Relaxed structures: Immm V3B4(001) on Fm-3m Cu(110)

6 cells of V3B4(001) on 6 of Cu(110), with [010] along [1-1-1]; the film is strained by +2.3% and −1.8% in the plane and −0.1% along its normal. The learned potential PET-MAD placed the film on the substrate, for up to three pairs of terminations. DFT then relaxed up to 6 Å on each side of the interface, with the rest of the substrate held and the rest of the film rigid, and the same atoms of each slab alone.

The interface (48 B, 60 Cu and 36 V atoms), relaxed in r2SCAN+rVV10:
144
Lattice="5.0479 3.5694 0 -5.0479 7.1388 0 0 0 38.4" pbc="T T F"
Cu -1.258 1.783 7.138
Cu 1.266 1.783 7.138
Cu -3.782 5.352 7.138
Cu -1.258 5.352 7.138
Cu 1.266 5.352 7.138
Cu -1.258 8.921 7.138
Cu -2.52 3.568 8.273
Cu 0.004 3.568 8.273
Cu 2.528 3.568 8.273
Cu -5.044 7.137 8.273
Cu -2.52 7.137 8.273
Cu 0.004 7.137 8.273
Cu -1.257 1.785 9.57
Cu 1.267 1.785 9.57
Cu -3.781 5.354 9.57
Cu -1.257 5.354 9.57
Cu 1.267 5.354 9.57
Cu -1.257 8.924 9.57
Cu 0.001 0 10.806
Cu -2.523 3.569 10.806
Cu 0.001 3.569 10.806
Cu 2.525 3.569 10.806
Cu -2.523 7.139 10.806
Cu 0.001 7.139 10.806
Cu -1.262 1.785 12.044
Cu 1.262 1.785 12.044
Cu -3.786 5.354 12.044
Cu -1.262 5.354 12.044
Cu 1.262 5.354 12.044
Cu -1.262 8.924 12.044
Cu -0.008 7.147 13.22
Cu -2.518 3.593 13.265
Cu 0.02 3.579 13.285
Cu 5.032 3.563 13.309
Cu -2.512 7.117 13.31
Cu 2.518 3.579 13.382
Cu -1.167 1.867 14.51
Cu 1.226 5.372 14.474
Cu -1.336 8.914 14.524
Cu 1.253 1.697 14.62
Cu -3.769 5.417 14.555
Cu -1.268 5.298 14.685
Cu -0.008 7.196 15.573
Cu 2.36 7.093 15.695
Cu 0.274 3.568 15.787
Cu -2.489 7.215 15.867
Cu -0.188 10.462 15.856
Cu 2.661 4.613 16.266
Cu 2.439 2.411 16.807
Cu -3.542 5.58 17.124
Cu -0.071 1.623 17.212
Cu 0.612 5.532 17.171
Cu -1.422 3.727 17.544
Cu -0.815 8.063 17.507
Cu 0.758 3.461 18.442
Cu -3.105 7.889 18.42
Cu -0.436 10.188 18.397
Cu 2.837 5.116 18.527
Cu -1.4 5.894 18.458
Cu 1.329 7.355 18.53
V -0.016 1.344 20.01
V 2.561 3.024 20.016
V -1.657 3.666 20.027
V 0.797 5.454 20.032
V -3.4 6.009 20.006
V -0.853 7.862 20.009
B 0.437 3.38 20.632
B 2.925 5.146 20.649
B -1.282 5.755 20.639
B -2.966 8.113 20.619
B -0.41 9.934 20.626
B 1.254 7.525 20.653
B -2.126 6.935 21.547
B 1.265 2.182 21.551
B 3.786 3.968 21.555
B -0.424 4.562 21.562
B 2.093 6.339 21.561
B 0.411 8.728 21.559
V -0.845 2.48 22.442
V 1.677 4.26 22.434
V -2.534 4.856 22.437
V -0.011 6.644 22.437
V -4.215 7.238 22.428
V -1.687 9.022 22.438
B 1.256 2.18 23.29
B 3.78 3.966 23.291
B -0.427 4.561 23.294
B 2.095 6.344 23.294
B -2.112 6.94 23.288
B 0.414 8.726 23.292
B 0.415 3.371 24.234
B 2.939 5.156 24.233
B -1.27 5.752 24.233
B 1.255 7.535 24.234
B -2.951 8.13 24.232
B -0.428 9.915 24.234
V -0.007 1.289 24.879
V 2.517 3.074 24.879
V -1.689 3.668 24.879
V 0.835 5.453 24.879
V -3.372 6.048 24.879
V -0.848 7.833 24.879
V 0.413 3.371 26.532
V 2.937 5.155 26.532
V -1.27 5.75 26.532
V 1.254 7.535 26.532
V -2.953 8.13 26.532
V -0.428 9.915 26.532
B -0.007 1.288 27.184
B 2.517 3.072 27.184
B -1.69 3.667 27.184
B 0.834 5.452 27.184
B -3.373 6.047 27.184
B -0.849 7.832 27.184
B -0.849 2.477 28.122
B 1.675 4.262 28.122
B -2.532 4.857 28.122
B -0.008 6.641 28.122
B -4.214 7.236 28.122
B -1.69 9.021 28.122
V 1.255 2.18 28.952
V 3.779 3.964 28.952
V -0.427 4.559 28.952
V 2.096 6.344 28.952
V -2.11 6.939 28.952
V 0.414 8.724 28.952
B -0.85 2.477 29.846
B 1.675 4.261 29.846
B -2.532 4.856 29.846
B -0.008 6.641 29.846
B -4.215 7.236 29.846
B -1.691 9.021 29.846
B -0.009 1.284 30.827
B 2.515 3.069 30.827
B -1.691 3.664 30.827
B 0.833 5.449 30.827
B -3.374 6.043 30.827
B -0.85 7.828 30.827
V 0.412 3.368 31.319
V 2.936 5.153 31.319
V -1.271 5.748 31.319
V 1.253 7.532 31.319
V -2.953 8.127 31.319
V -0.429 9.912 31.319

The strained slab of Immm V3B4(001) alone (48 B and 36 V atoms), relaxed in r2SCAN+rVV10:
84
Lattice="5.0479 3.5694 0 -5.0479 7.1388 0 0 0 25.6" pbc="T T F"
V 0 1.301 7.158
V 2.524 3.086 7.157
V -1.683 3.681 7.157
V 0.841 5.466 7.157
V -3.365 6.061 7.158
V -0.842 7.845 7.157
B 0.42 3.384 7.686
B 2.944 5.168 7.686
B -1.262 5.763 7.686
B 1.262 7.548 7.686
B -2.945 8.143 7.686
B -0.421 9.927 7.686
B 1.262 2.194 8.636
B 3.786 3.979 8.636
B -0.421 4.574 8.636
B 2.103 6.358 8.636
B -2.103 6.953 8.636
B 0.421 8.738 8.636
V -0.841 2.491 9.536
V 1.683 4.276 9.536
V -2.524 4.871 9.536
V 0 6.656 9.536
V -4.207 7.251 9.536
V -1.683 9.035 9.536
B 1.262 2.194 10.38
B 3.786 3.979 10.38
B -0.421 4.574 10.38
B 2.103 6.358 10.38
B -2.103 6.953 10.38
B 0.42 8.738 10.38
B 0.421 3.384 11.322
B 2.945 5.168 11.322
B -1.262 5.763 11.322
B 1.262 7.548 11.322
B -2.945 8.143 11.322
B -0.421 9.928 11.322
V 0 1.302 11.971
V 2.524 3.086 11.971
V -1.683 3.681 11.971
V 0.841 5.466 11.971
V -3.365 6.061 11.971
V -0.841 7.845 11.971
V 0.419 3.384 13.623
V 2.943 5.168 13.623
V -1.263 5.763 13.623
V 1.261 7.548 13.623
V -2.946 8.143 13.623
V -0.422 9.927 13.623
B -0.001 1.3 14.275
B 2.523 3.085 14.275
B -1.683 3.68 14.275
B 0.841 5.465 14.275
B -3.366 6.06 14.275
B -0.842 7.844 14.275
B -0.842 2.49 15.213
B 1.682 4.274 15.213
B -2.525 4.869 15.213
B -0.001 6.654 15.213
B -4.208 7.249 15.213
B -1.684 9.034 15.213
V 1.262 2.192 16.043
V 3.786 3.977 16.043
V -0.421 4.572 16.043
V 2.103 6.357 16.043
V -2.103 6.952 16.043
V 0.421 8.736 16.043
B -0.843 2.489 16.938
B 1.681 4.274 16.938
B -2.525 4.869 16.938
B -0.001 6.654 16.938
B -4.208 7.249 16.938
B -1.684 9.033 16.938
B -0.002 1.297 17.918
B 2.522 3.082 17.918
B -1.685 3.676 17.918
B 0.839 5.461 17.918
B -3.367 6.056 17.918
B -0.843 7.841 17.918
V 0.419 3.381 18.41
V 2.943 5.165 18.41
V -1.264 5.76 18.41
V 1.26 7.545 18.41
V -2.947 8.14 18.41
V -0.423 9.925 18.41
